Relaxed crystal structures

BeCo35O36 (Pm), relaxed in r2SCAN+U:
{"group": "Pm", "cell": {"a": 7.645, "b": 9.674, "c": 11.824, "beta": 104.62}, "sites": [["Be", "1a", 0.0017, 0, -0.0012], ["Co", "2c", 0.0006, 0.3267, 0.0006], ["Co", "1a", 0.6651, 0, 0.3333], ["Co", "2c", 0.6649, 0.3314, 0.3302], ["Co", "1a", 0.3339, 0, 0.6691], ["Co", "2c", 0.3354, 0.3303, 0.6699], ["Co", "1b", 0.3313, 0.5, 0.1658], ["Co", "2c", 0.3255, 0.1615, 0.1612], ["Co", "1b", -0.0007, 0.5, 0.4995], ["Co", "2c", -0.0002, 0.1653, 0.5], ["Co", "1b", 0.6682, 0.5, 0.8336], ["Co", "2c", 0.6732, 0.1615, 0.8392], ["Co", "1b", 0.2776, 0.5, 0.8893], ["Co", "2c", 0.2716, 0.1609, 0.8925], ["Co", "1b", 0.9453, 0.5, 0.2212], ["Co", "2c", 0.9483, 0.1629, 0.2158], ["Co", "1b", 0.6098, 0.5, 0.5541], ["Co", "2c", 0.6112, 0.1664, 0.5566], ["Co", "1a", 0.6224, 0, 0.0537], ["Co", "2c", 0.6108, 0.3323, 0.0557], ["Co", "1a", 0.2767, 0, 0.3893], ["Co", "2c", 0.2777, 0.3322, 0.3881], ["Co", "1a", 0.9454, 0, 0.7299], ["Co", "2c", 0.9447, 0.3328, 0.7222], ["O", "1a", 0.1093, 0, 0.8908], ["O", "2c", 0.1276, 0.3321, 0.8739], ["O", "1a", 0.7933, 0, 0.2083], ["O", "2c", 0.7976, 0.3308, 0.2055], ["O", "1a", 0.4582, 0, 0.5412], ["O", "2c", 0.4585, 0.3327, 0.5406], ["O", "1b", 0.461, 0.5, 0.0405], ["O", "2c", 0.4635, 0.1631, 0.0396], ["O", "1b", 0.1277, 0.5, 0.3729], ["O", "2c", 0.1238, 0.1663, 0.3708], ["O", "1b", 0.7935, 0.5, 0.7056], ["O", "2c", 0.7925, 0.1663, 0.7084], ["O", "1b", 0.405, 0.5, 0.7626], ["O", "2c", 0.4076, 0.1637, 0.7688], ["O", "1b", 0.0687, 0.5, 0.0922], ["O", "2c", 0.0623, 0.1434, 0.0809], ["O", "1b", 0.7352, 0.5, 0.4256], ["O", "2c", 0.7368, 0.167, 0.4292], ["O", "1a", 0.7771, 0, 0.9393], ["O", "2c", 0.7385, 0.3329, 0.9294], ["O", "1a", 0.4023, 0, 0.2623], ["O", "2c", 0.4, 0.3293, 0.2579], ["O", "1a", 0.07, 0, 0.6001], ["O", "2c", 0.0725, 0.3326, 0.5956]]}

Co35BO35N (Pm), relaxed in r2SCAN+U:
{"group": "Pm", "cell": {"a": 7.63, "b": 9.649, "c": 11.807, "beta": 104.71}, "sites": [["B", "1a", 0.0038, 0, -0.0037], ["Co", "2c", 0.003, 0.3242, -0.0007], ["Co", "1a", 0.662, 0, 0.3347], ["Co", "2c", 0.6629, 0.3311, 0.3289], ["Co", "1a", 0.3335, 0, 0.6713], ["Co", "2c", 0.3378, 0.3286, 0.6715], ["Co", "1b", 0.331, 0.5, 0.1644], ["Co", "2c", 0.3233, 0.1592, 0.1581], ["Co", "1b", -0.0006, 0.5, 0.4997], ["Co", "2c", -0.0007, 0.1649, 0.5006], ["Co", "1b", 0.6714, 0.5, 0.8334], ["Co", "2c", 0.6777, 0.16, 0.84], ["Co", "1b", 0.2803, 0.5, 0.889], ["Co", "2c", 0.2662, 0.1536, 0.8929], ["Co", "1b", 0.9461, 0.5, 0.2206], ["Co", "2c", 0.946, 0.1613, 0.216], ["Co", "1b", 0.6107, 0.5, 0.5543], ["Co", "2c", 0.6105, 0.1661, 0.5571], ["Co", "1a", 0.6227, 0, 0.0544], ["Co", "2c", 0.6118, 0.332, 0.0549], ["Co", "1a", 0.2752, 0, 0.39], ["Co", "2c", 0.2775, 0.332, 0.3876], ["Co", "1a", 0.9514, 0, 0.7362], ["Co", "2c", 0.9473, 0.3314, 0.723], ["N", "1a", 0.1012, 0, 0.8993], ["O", "2c", 0.1313, 0.3321, 0.8749], ["O", "1a", 0.7904, 0, 0.2099], ["O", "2c", 0.7989, 0.3303, 0.2053], ["O", "1a", 0.4562, 0, 0.5416], ["O", "2c", 0.458, 0.333, 0.5402], ["O", "1b", 0.4634, 0.5, 0.0409], ["O", "2c", 0.4659, 0.1632, 0.04], ["O", "1b", 0.1276, 0.5, 0.3725], ["O", "2c", 0.122, 0.1665, 0.3697], ["O", "1b", 0.7965, 0.5, 0.7055], ["O", "2c", 0.7919, 0.1661, 0.7082], ["O", "1b", 0.4082, 0.5, 0.7626], ["O", "2c", 0.4126, 0.1629, 0.7716], ["O", "1b", 0.0679, 0.5, 0.0903], ["O", "2c", 0.054, 0.1301, 0.0763], ["O", "1b", 0.734, 0.5, 0.4242], ["O", "2c", 0.7354, 0.1677, 0.4291], ["O", "1a", 0.7958, 0, 0.948], ["O", "2c", 0.7416, 0.332, 0.9297], ["O", "1a", 0.3986, 0, 0.2615], ["O", "2c", 0.3963, 0.3273, 0.2551], ["O", "1a", 0.0695, 0, 0.6001], ["O", "2c", 0.0742, 0.3325, 0.5958]]}

Co35BO36 (Pm), relaxed in r2SCAN+U:
{"group": "Pm", "cell": {"a": 7.637, "b": 9.667, "c": 11.827, "beta": 104.71}, "sites": [["B", "1a", 0.0017, 0, -0.0012], ["Co", "2c", -0.0003, 0.326, 0.0001], ["Co", "1a", 0.6649, 0, 0.3339], ["Co", "2c", 0.6641, 0.3311, 0.3292], ["Co", "1a", 0.3347, 0, 0.6691], ["Co", "2c", 0.336, 0.3296, 0.6704], ["Co", "1b", 0.3304, 0.5, 0.1649], ["Co", "2c", 0.3251, 0.16, 0.1602], ["Co", "1b", -0.0011, 0.5, 0.4991], ["Co", "2c", 0.0005, 0.165, 0.4997], ["Co", "1b", 0.6677, 0.5, 0.8333], ["Co", "2c", 0.6743, 0.1613, 0.8398], ["Co", "1b", 0.2764, 0.5, 0.8889], ["Co", "2c", 0.2703, 0.1602, 0.8931], ["Co", "1b", 0.9457, 0.5, 0.2214], ["Co", "2c", 0.948, 0.1619, 0.2155], ["Co", "1b", 0.6096, 0.5, 0.5535], ["Co", "2c", 0.6117, 0.1667, 0.5566], ["Co", "1a", 0.6245, 0, 0.0535], ["Co", "2c", 0.6101, 0.3324, 0.0558], ["Co", "1a", 0.2775, 0, 0.3898], ["Co", "2c", 0.278, 0.3322, 0.3877], ["Co", "1a", 0.9447, 0, 0.7303], ["Co", "2c", 0.9448, 0.333, 0.7215], ["O", "1a", 0.0983, 0, 0.9015], ["O", "2c", 0.1272, 0.3306, 0.8747], ["O", "1a", 0.7926, 0, 0.208], ["O", "2c", 0.7991, 0.3295, 0.2047], ["O", "1a", 0.4588, 0, 0.5416], ["O", "2c", 0.4583, 0.3324, 0.5408], ["O", "1b", 0.4607, 0.5, 0.04], ["O", "2c", 0.4636, 0.1613, 0.039], ["O", "1b", 0.128, 0.5, 0.3729], ["O", "2c", 0.1232, 0.1659, 0.3692], ["O", "1b", 0.7935, 0.5, 0.7058], ["O", "2c", 0.7927, 0.1656, 0.7099], ["O", "1b", 0.4043, 0.5, 0.7628], ["O", "2c", 0.4085, 0.1622, 0.7716], ["O", "1b", 0.0668, 0.5, 0.0907], ["O", "2c", 0.0558, 0.1284, 0.0728], ["O", "1b", 0.734, 0.5, 0.4243], ["O", "2c", 0.7369, 0.1672, 0.4291], ["O", "1a", 0.7995, 0, 0.9459], ["O", "2c", 0.7384, 0.332, 0.9297], ["O", "1a", 0.401, 0, 0.2614], ["O", "2c", 0.3974, 0.3276, 0.2556], ["O", "1a", 0.0699, 0, 0.602], ["O", "2c", 0.0728, 0.3322, 0.5955]]}

LiCo34BO36 (Pm), relaxed in r2SCAN+U:
{"group": "Pm", "cell": {"a": 7.607, "b": 9.692, "c": 11.771, "beta": 104.91}, "sites": [["B", "1a", -0.0005, 0, -0.003], ["Co", "2c", 0.0009, 0.3245, 0.0014], ["Co", "1a", 0.6662, 0, 0.3302], ["Co", "2c", 0.6643, 0.3304, 0.3284], ["Co", "1a", 0.3339, 0, 0.6696], ["Co", "2c", 0.336, 0.3296, 0.6709], ["Co", "1b", 0.3326, 0.5, 0.1655], ["Co", "2c", 0.3299, 0.1582, 0.1573], ["Co", "1b", -0.0014, 0.5, 0.4993], ["Co", "2c", -0.001, 0.1647, 0.4993], ["Co", "1b", 0.6682, 0.5, 0.8338], ["Co", "2c", 0.6757, 0.1602, 0.8438], ["Co", "1b", 0.2769, 0.5, 0.8902], ["Co", "2c", 0.2739, 0.1611, 0.8951], ["Co", "1b", 0.9457, 0.5, 0.2211], ["Co", "2c", 0.9451, 0.1591, 0.2137], ["Co", "1b", 0.6085, 0.5, 0.5527], ["Co", "2c", 0.611, 0.166, 0.5571], ["Li", "1a", 0.623, 0, 0.0585], ["Co", "2c", 0.6087, 0.3294, 0.0558], ["Co", "1a", 0.2755, 0, 0.3887], ["Co", "2c", 0.2774, 0.3315, 0.3872], ["Co", "1a", 0.945, 0, 0.7329], ["Co", "2c", 0.9435, 0.3325, 0.722], ["O", "1a", 0.1015, 0, 0.9003], ["O", "2c", 0.1265, 0.331, 0.8742], ["O", "1a", 0.7918, 0, 0.2077], ["O", "2c", 0.8001, 0.3298, 0.2046], ["O", "1a", 0.4566, 0, 0.5412], ["O", "2c", 0.4575, 0.3324, 0.5406], ["O", "1b", 0.4623, 0.5, 0.0405], ["O", "2c", 0.4657, 0.1618, 0.0382], ["O", "1b", 0.128, 0.5, 0.3729], ["O", "2c", 0.1218, 0.1664, 0.3691], ["O", "1b", 0.7923, 0.5, 0.7048], ["O", "2c", 0.7911, 0.1655, 0.7105], ["O", "1b", 0.4047, 0.5, 0.7634], ["O", "2c", 0.4097, 0.1623, 0.7713], ["O", "1b", 0.069, 0.5, 0.0907], ["O", "2c", 0.0579, 0.1285, 0.0722], ["O", "1b", 0.734, 0.5, 0.4239], ["O", "2c", 0.7358, 0.1672, 0.4295], ["O", "1a", 0.8014, 0, 0.945], ["O", "2c", 0.7406, 0.3332, 0.9304], ["O", "1a", 0.4007, 0, 0.2622], ["O", "2c", 0.3977, 0.327, 0.2557], ["O", "1a", 0.0687, 0, 0.6027], ["O", "2c", 0.0726, 0.3321, 0.596]]}

BeCo23O24 (P1), relaxed in r2SCAN+U:
{"group": "P1", "cell": {"a": 8.521, "b": 7.626, "c": 9.979, "alpha": 86.82, "beta": 83.17, "gamma": 118.74}, "sites": [["Be", "1a", -0.0011, -0.0034, 0.0012], ["Co", "1a", 0.678, 0.085, 0.0787], ["Co", "1a", 0.3297, 0.165, 0.1609], ["Co", "1a", 0.0003, 0.2475, 0.2416], ["Co", "1a", 0.6659, 0.3352, 0.3307], ["Co", "1a", 0.3324, 0.4144, 0.4164], ["Co", "1a", 0.0005, 0.5021, 0.5004], ["Co", "1a", 0.6653, 0.5824, 0.5825], ["Co", "1a", 0.3348, 0.6697, 0.6688], ["Co", "1a", -0.0008, 0.7551, 0.7567], ["Co", "1a", 0.6703, 0.8352, 0.8394], ["Co", "1a", 0.325, 0.9144, 0.92], ["Co", "1a", 0.9471, 0.5684, 0.0533], ["Co", "1a", 0.6196, 0.6474, 0.1352], ["Co", "1a", 0.2805, 0.7222, 0.2229], ["Co", "1a", 0.9453, 0.8103, 0.2965], ["Co", "1a", 0.6128, 0.8912, 0.3893], ["Co", "1a", 0.2765, 0.9721, 0.4721], ["Co", "1a", 0.9442, 0.056, 0.5559], ["Co", "1a", 0.6099, 0.1385, 0.6399], ["Co", "1a", 0.2699, 0.2133, 0.7306], ["Co", "1a", 0.9433, 0.2964, 0.8106], ["Co", "1a", 0.6109, 0.3875, 0.8889], ["Co", "1a", 0.2693, 0.4576, 0.9746], ["O", "1a", 0.8892, 0.7803, 0.109], ["O", "1a", 0.5439, 0.834, 0.2093], ["O", "1a", 0.2073, 0.9143, 0.2918], ["O", "1a", 0.8761, 1, 0.3753], ["O", "1a", 0.5402, 0.0827, 0.4594], ["O", "1a", 0.2069, 0.1629, 0.5476], ["O", "1a", 0.8729, 0.2475, 0.629], ["O", "1a", 0.5353, 0.3278, 0.7108], ["O", "1a", 0.2068, 0.4147, 0.7922], ["O", "1a", 0.8735, 0.4927, 0.8766], ["O", "1a", 0.5344, 0.575, 0.9613], ["O", "1a", 0.2067, 0.6575, 0.0445], ["O", "1a", 0.8206, 0.3105, 0.1781], ["O", "1a", 0.4834, 0.388, 0.2601], ["O", "1a", 0.1483, 0.4642, 0.347], ["O", "1a", 0.8201, 0.5579, 0.4282], ["O", "1a", 0.4828, 0.6364, 0.515], ["O", "1a", 0.1496, 0.7221, 0.6033], ["O", "1a", 0.8153, 0.8015, 0.6837], ["O", "1a", 0.4857, 0.8883, 0.7713], ["O", "1a", 0.129, 0.9691, 0.8721], ["O", "1a", 0.8437, 0.0427, 0.9417], ["O", "1a", 0.4889, 0.1323, 0.0149], ["O", "1a", 0.13, 0.1853, 0.0854]]}

BeCo23O24 (P1), relaxed in HSE06:
{"group": "P1", "cell": {"a": 8.512, "b": 7.62, "c": 9.978, "alpha": 86.72, "beta": 83.15, "gamma": 118.69}, "sites": [["Be", "1a", -0.0011, -0.0034, 0.0015], ["Co", "1a", 0.6777, 0.0853, 0.0812], ["Co", "1a", 0.3296, 0.1643, 0.1608], ["Co", "1a", 0.0022, 0.248, 0.2416], ["Co", "1a", 0.6659, 0.3352, 0.3307], ["Co", "1a", 0.3334, 0.415, 0.4167], ["Co", "1a", -0.0005, 0.5017, 0.5003], ["Co", "1a", 0.6664, 0.583, 0.5828], ["Co", "1a", 0.3343, 0.6695, 0.6688], ["Co", "1a", -0.0012, 0.7538, 0.7567], ["Co", "1a", 0.6701, 0.8353, 0.8391], ["Co", "1a", 0.325, 0.9159, 0.9202], ["Co", "1a", 0.9462, 0.5677, 0.0528], ["Co", "1a", 0.6213, 0.6473, 0.1359], ["Co", "1a", 0.2789, 0.7209, 0.2225], ["Co", "1a", 0.9477, 0.813, 0.2976], ["Co", "1a", 0.611, 0.8903, 0.3889], ["Co", "1a", 0.2779, 0.973, 0.4731], ["Co", "1a", 0.943, 0.0561, 0.5553], ["Co", "1a", 0.611, 0.1391, 0.6408], ["Co", "1a", 0.269, 0.2136, 0.7298], ["Co", "1a", 0.9445, 0.2964, 0.8117], ["Co", "1a", 0.6097, 0.3868, 0.8882], ["Co", "1a", 0.2713, 0.4601, 0.9749], ["O", "1a", 0.8901, 0.7801, 0.1101], ["O", "1a", 0.5422, 0.8318, 0.2091], ["O", "1a", 0.2087, 0.9145, 0.293], ["O", "1a", 0.8742, -0.0006, 0.3751], ["O", "1a", 0.5416, 0.0832, 0.4604], ["O", "1a", 0.2055, 0.1622, 0.547], ["O", "1a", 0.8738, 0.2479, 0.6303], ["O", "1a", 0.5341, 0.3272, 0.7103], ["O", "1a", 0.2081, 0.4153, 0.7934], ["O", "1a", 0.8722, 0.4918, 0.8765], ["O", "1a", 0.5364, 0.576, 0.9619], ["O", "1a", 0.2057, 0.6576, 0.0442], ["O", "1a", 0.8216, 0.3107, 0.179], ["O", "1a", 0.4828, 0.3871, 0.2601], ["O", "1a", 0.1485, 0.4636, 0.3477], ["O", "1a", 0.8195, 0.5578, 0.4278], ["O", "1a", 0.4833, 0.6363, 0.5158], ["O", "1a", 0.1489, 0.7212, 0.6029], ["O", "1a", 0.816, 0.8019, 0.6839], ["O", "1a", 0.4844, 0.8878, 0.7713], ["O", "1a", 0.1297, 0.9694, 0.8718], ["O", "1a", 0.8426, 0.0427, 0.942], ["O", "1a", 0.4894, 0.1328, 0.0154], ["O", "1a", 0.1304, 0.186, 0.0859]]}

BeCo23O24 (Cm), relaxed in r2SCAN+U:
{"group": "Cm", "cell": {"a": 10.407, "b": 6.02, "c": 14.711, "beta": 90.59}, "sites": [["Be", "2a", 0, 0, 0], ["Co", "2a", 0.0325, 0, 0.4756], ["Co", "2a", 0.1967, 0, 0.3085], ["Co", "2a", 0.1992, 0, 0.8113], ["Co", "2a", 0.3621, 0, 0.1394], ["Co", "2a", 0.3676, 0, 0.6432], ["Co", "2a", 0.5323, 0, 0.4766], ["Co", "2a", 0.5357, 0, 0.9718], ["Co", "2a", 0.6969, 0, 0.3079], ["Co", "2a", 0.7043, 0, 0.8059], ["Co", "2a", 0.8599, 0, 0.1439], ["Co", "2a", 0.8689, 0, 0.6418], ["Co", "4b", 0.1119, 0.2482, 0.1392], ["Co", "4b", 0.1178, 0.2505, 0.6431], ["Co", "4b", 0.278, 0.2487, 0.9728], ["Co", "4b", 0.2824, 0.2496, 0.4759], ["Co", "4b", 0.4476, 0.2489, 0.3085], ["Co", "4b", 0.4554, 0.2536, 0.8124], ["O", "2a", 0.0299, 0, 0.2254], ["O", "2a", 0.0361, 0, 0.724], ["O", "2a", 0.1653, 0, 0.0463], ["O", "2a", 0.2008, 0, 0.559], ["O", "2a", 0.3638, 0, 0.3907], ["O", "2a", 0.3668, 0, 0.8958], ["O", "2a", 0.5302, 0, 0.2227], ["O", "2a", 0.5318, 0, 0.7227], ["O", "2a", 0.6955, 0, 0.0583], ["O", "2a", 0.7006, 0, 0.5591], ["O", "2a", 0.8636, 0, 0.391], ["O", "2a", 0.898, 0, 0.9093], ["O", "4b", 0.1145, 0.2507, 0.3918], ["O", "4b", 0.1246, 0.2652, 0.8861], ["O", "4b", 0.28, 0.2451, 0.2224], ["O", "4b", 0.2879, 0.2514, 0.7273], ["O", "4b", 0.4467, 0.2631, 0.0558], ["O", "4b", 0.45, 0.2499, 0.5573]]}
